Relaxed surfaces of ZnCdSb3As (P41)

Miller indices refer to the conventional cell with roughly a = 5.9 Å, c = 21.3 Å. A slab's termination, or an adsorbate's site, needn't be the most stable one. Unless it was free, the lattice is the bulk crystal's, which may come from another functional.

A (001) slab (4 As, 4 Cd, 12 Sb and 4 Zn atoms), relaxed in r2SCAN with the first 12 atoms held:
24
Lattice="5.9293 0 0 0 5.9293 0 0 0 33.6289" pbc="T T F"
Zn 0.763 5.129 12.522
As 4.887 0.936 12.596
Sb 5.818 2.983 13.949
Sb 2.862 5.835 14.018
Sb 1.826 1.88 15.682
Cd 3.862 3.846 15.775
Zn 0.8 0.763 17.854
As 4.993 4.887 17.928
Sb 0.094 2.862 19.35
Sb 2.946 5.818 19.281
Sb 4.049 1.826 21.014
Cd 2.084 3.862 21.107
As 1.072 1.183 7.083
Zn 5.375 5.41 7.696
Sb 2.933 0.138 8.597
Sb 5.86 3.008 8.688
Sb 1.872 4.109 10.35
Cd 3.825 2.06 10.438
Zn 5.172 0.781 23.165
As 1.042 4.984 23.269
Sb 5.928 2.997 24.625
Sb 3.119 0.02 24.681
Cd 2.382 2.4 25.901
Sb 4.298 4.274 26.57

A (210) slab (16 As, 16 Cd, 48 Sb and 16 Zn atoms), relaxed in r2SCAN with the first 36 atoms held:
96
Lattice="13.2582 0 0 0 21.3282 0 0 0 25.0634" pbc="T T F"
As 4 4.155 10.693
Zn 4.246 14.893 10.881
Sb 9.742 1.069 11.028
Cd 0.939 0.977 11.076
Sb 11.971 2.733 11.071
Sb 12.023 18.799 11.139
Sb 11.841 8.135 11.272
Cd 9.668 11.641 11.335
Sb 11.894 13.398 11.34
Sb 0.865 11.733 11.384
Zn 6.36 4.229 11.531
As 6.607 14.819 11.719
Sb 7.777 6.401 12.071
Cd 8.084 16.973 12.145
Zn 4.979 20.225 12.263
Sb 2.585 2.803 12.441
Sb 2.517 8.065 12.493
As 4.79 9.487 12.509
Sb 2.718 13.467 12.623
Sb 2.786 18.73 12.57
As 0.513 20.151 12.554
Zn 0.325 9.561 12.8
Cd 10.477 6.309 12.919
Sb 10.785 17.065 12.993
As 11.955 4.155 13.344
Zn 12.201 14.893 13.533
Cd 8.894 0.977 13.728
Sb 4.438 1.069 13.679
Sb 6.668 2.733 13.723
Sb 6.72 18.799 13.791
Sb 6.538 8.135 13.924
Cd 4.364 11.641 13.987
Sb 8.82 11.733 14.036
Sb 6.591 13.398 13.992
Zn 1.057 4.229 14.182
As 1.303 14.819 14.371
Sb 13.175 8.38 7.166
Sb 12.439 12.83 7.25
Sb 7.547 16.572 7.722
As 9.456 3.798 7.786
As 2.082 9.665 7.816
Zn 11.78 10.458 8.154
Sb 3.626 2.724 8.323
Cd 8.604 6.069 8.443
Sb 3.797 19.317 8.42
Sb 6.039 11.847 8.491
Cd 1.67 12.342 8.512
Sb 4.069 13.803 8.514
Sb 2.066 0.372 8.565
Sb 3.853 8.199 8.707
Zn 9.466 15.229 8.772
Cd 5.88 1.246 8.892
As 11.825 14.693 9.048
Zn 11.299 4.503 9.186
Sb 13.058 6.494 9.284
Sb 7.869 18.477 9.692
Sb 7.965 2.858 9.763
Cd 0.203 16.652 9.825
Sb 7.793 8.238 9.861
As 10.153 9.546 9.885
As 5.773 20.139 9.927
Sb 7.872 13.34 9.964
Zn 5.457 9.806 10.114
Zn 9.944 20.008 10.114
Sb 2.914 17.217 10.229
Cd 2.483 6.256 10.263
Sb 2.39 6.553 14.835
Cd 2.82 16.92 14.801
Zn 8.618 9.344 14.949
Zn 13.104 20.47 14.949
Sb 10.69 2.676 15.1
As 12.789 9.475 15.136
Cd 5.101 5.987 15.239
Sb 10.769 18.902 15.203
As 8.409 20.21 15.179
Sb 10.597 13.522 15.301
Sb 10.692 7.813 15.371
Sb 5.504 17.158 15.78
Zn 7.263 15.167 15.878
As 6.737 4.029 16.016
Cd 12.681 11.91 16.172
Zn 9.096 4.565 16.291
Sb 1.451 18.863 16.356
Sb 1.234 3.139 16.549
Sb 3.238 11.036 16.498
Sb 12.522 1.183 16.572
Cd 3.633 1.677 16.551
Sb 1.506 8.653 16.643
Cd 9.958 16.733 16.621
Sb 1.677 13.389 16.741
Zn 6.781 21.122 16.909
As 3.222 20.329 17.247
Sb 11.014 5.908 17.342
As 9.106 14.462 17.277
Sb 6.123 2.166 17.814
Sb 5.387 19.044 17.897

A (103) slab (12 As, 12 Cd, 36 Sb and 12 Zn atoms), relaxed in r2SCAN with the first 26 atoms held:
72
Lattice="5.9293 0 0 0 27.7722 0 0 0 27.8316" pbc="T T F"
Sb 2.983 14.298 11.535
Sb 0.094 0.328 11.743
Cd 2.084 2.318 12.101
Cd 2.068 9.071 12.328
Zn 0.8 25.608 12.397
As 1.042 4.696 12.611
Sb 3.068 6.448 12.73
Sb 5.818 20.233 12.744
Cd 3.862 22.187 13.251
As 4.887 17.883 13.45
Sb 4.049 0.943 13.605
As 4.993 24.508 13.831
Sb 5.835 12.447 13.862
Sb 2.946 26.143 13.982
Sb 1.88 14.389 14.132
As 0.936 10.058 14.507
Zn 0.763 16.714 14.736
Sb 1.826 20.857 14.702
Sb 0.111 4.424 15.05
Sb 2.862 18.314 15.152
Sb 4.104 6.462 15.312
Zn 5.166 1.954 15.783
Zn 5.129 8.845 15.846
Cd 3.846 13.156 15.755
Sb 2.983 10.5 16.088
Sb 0.094 24.303 16.297
Sb 5.928 4.16 6.841
Sb 5.86 23.982 7.912
Cd 1.805 5.988 8
As 0.941 8.469 8.022
Sb 3.085 10.05 7.96
Zn 0.699 2.112 8.22
As 4.663 21.772 8.639
Cd 1.758 12.31 8.698
Sb 4.191 4.772 8.962
Cd 4.065 25.823 8.978
Sb 5.833 16.541 9.216
As 5.015 0.539 9.276
Sb 3.041 2.234 9.459
Zn 0.636 20.956 9.89
Sb 1.699 24.732 10.063
As 0.727 14.136 10.174
Sb 1.444 18.479 10.382
Sb 0.126 8.231 10.484
Sb 4.052 10.241 10.633
Sb 2.857 22.247 10.567
Zn 5.171 5.778 11.22
Cd 3.756 16.99 11.196
Zn 5.068 12.577 11.328
Cd 2.017 26.395 16.614
Cd 2.093 5.222 16.887
Zn 0.696 21.797 16.924
As 1.112 1.002 17.182
Sb 0.036 16.469 17.33
Sb 3.217 2.665 17.41
As 4.662 20.651 17.744
As 4.978 14.121 17.922
Cd 3.792 18.158 17.912
Sb 3.823 24.697 17.989
Sb 5.81 8.609 18.388
Sb 1.841 10.57 18.705
Sb 2.85 22.085 18.72
Zn 1.151 13.19 18.787
As 0.793 6.165 18.971
Zn 5.185 26.496 19.189
Sb 1.838 16.942 19.487
Sb 0.541 0.847 19.757
Zn 4.617 5.085 19.79
Sb 3.154 14.493 19.892
Sb 4.124 2.472 20.045
Cd 3.48 8.619 19.956
Sb 2.525 6.27 20.987

A (104) slab (12 As, 12 Cd, 36 Sb and 12 Zn atoms), relaxed in r2SCAN with the first 24 atoms held:
72
Lattice="5.9293 0 0 0 31.8965 0 0 0 24.4238" pbc="T T F"
Sb 0.111 11.012 11.185
Sb 5.835 19.123 11.155
Sb 5.818 26.989 11.159
Sb 0.094 3.022 11.293
As 0.936 16.666 11.452
As 4.887 24.562 11.523
Zn 0.8 0.461 11.583
Zn 5.166 8.463 11.559
Sb 4.104 12.992 11.736
Sb 1.88 21.007 11.7
Cd 2.084 4.94 11.93
Cd 3.862 28.851 11.941
Zn 5.129 15.275 12.604
Zn 0.763 23.221 12.629
As 1.042 7.221 12.775
As 4.993 31.065 12.845
Sb 3.068 8.939 13.143
Cd 2.068 11.592 13.119
Sb 2.983 16.879 13.08
Cd 3.846 19.555 13.13
Sb 2.946 0.765 13.229
Sb 4.049 3.365 13.223
Sb 1.826 27.327 13.187
Sb 2.862 24.746 13.269
Sb 5.745 7.49 6.896
Sb 0.243 15.62 7.037
Sb 5.871 31.311 6.976
Sb 5.855 23.518 7.168
As 1.043 21.118 7.383
As 4.704 29.005 7.39
Zn 0.653 5.32 8.029
Zn 5.404 13.357 8.09
Sb 4.456 17.397 8.186
Cd 4.084 1.107 8.277
Cd 1.73 8.966 8.256
Sb 1.488 25.416 8.266
Zn 5.25 19.866 8.568
Zn 0.609 27.906 8.558
As 1.051 11.561 8.792
As 4.996 3.578 8.876
Cd 2.143 16.087 9.147
Sb 2.997 21.283 9.103
Sb 4.134 7.812 9.203
Sb 2.995 13.341 9.197
Cd 3.735 23.996 9.194
Sb 1.728 31.74 9.187
Sb 3.003 5.221 9.298
Sb 2.839 29.182 9.298
Sb 0.087 6.62 15.129
Sb 5.817 14.755 15.103
Sb 0.012 22.647 15.171
Sb 5.925 30.571 15.305
As 0.855 12.281 15.359
As 4.956 20.237 15.416
Zn 0.526 27.983 15.42
Zn 5.304 4 15.483
Sb 4.172 8.683 15.713
Sb 1.835 16.662 15.679
Cd 2.128 0.409 15.938
Cd 3.746 24.232 15.973
Zn 4.624 11.336 16.091
As 1.408 2.89 16.199
Zn 1.13 19.241 16.154
As 4.627 26.696 16.317
Cd 2.498 6.596 16.573
Cd 3.495 14.614 16.68
Sb 2.816 28.219 17.021
Sb 4.006 30.769 17.315
Sb 3.316 4.087 17.36
Sb 2.514 12.157 17.446
Sb 3.146 20.324 17.431
Sb 1.812 22.798 17.378
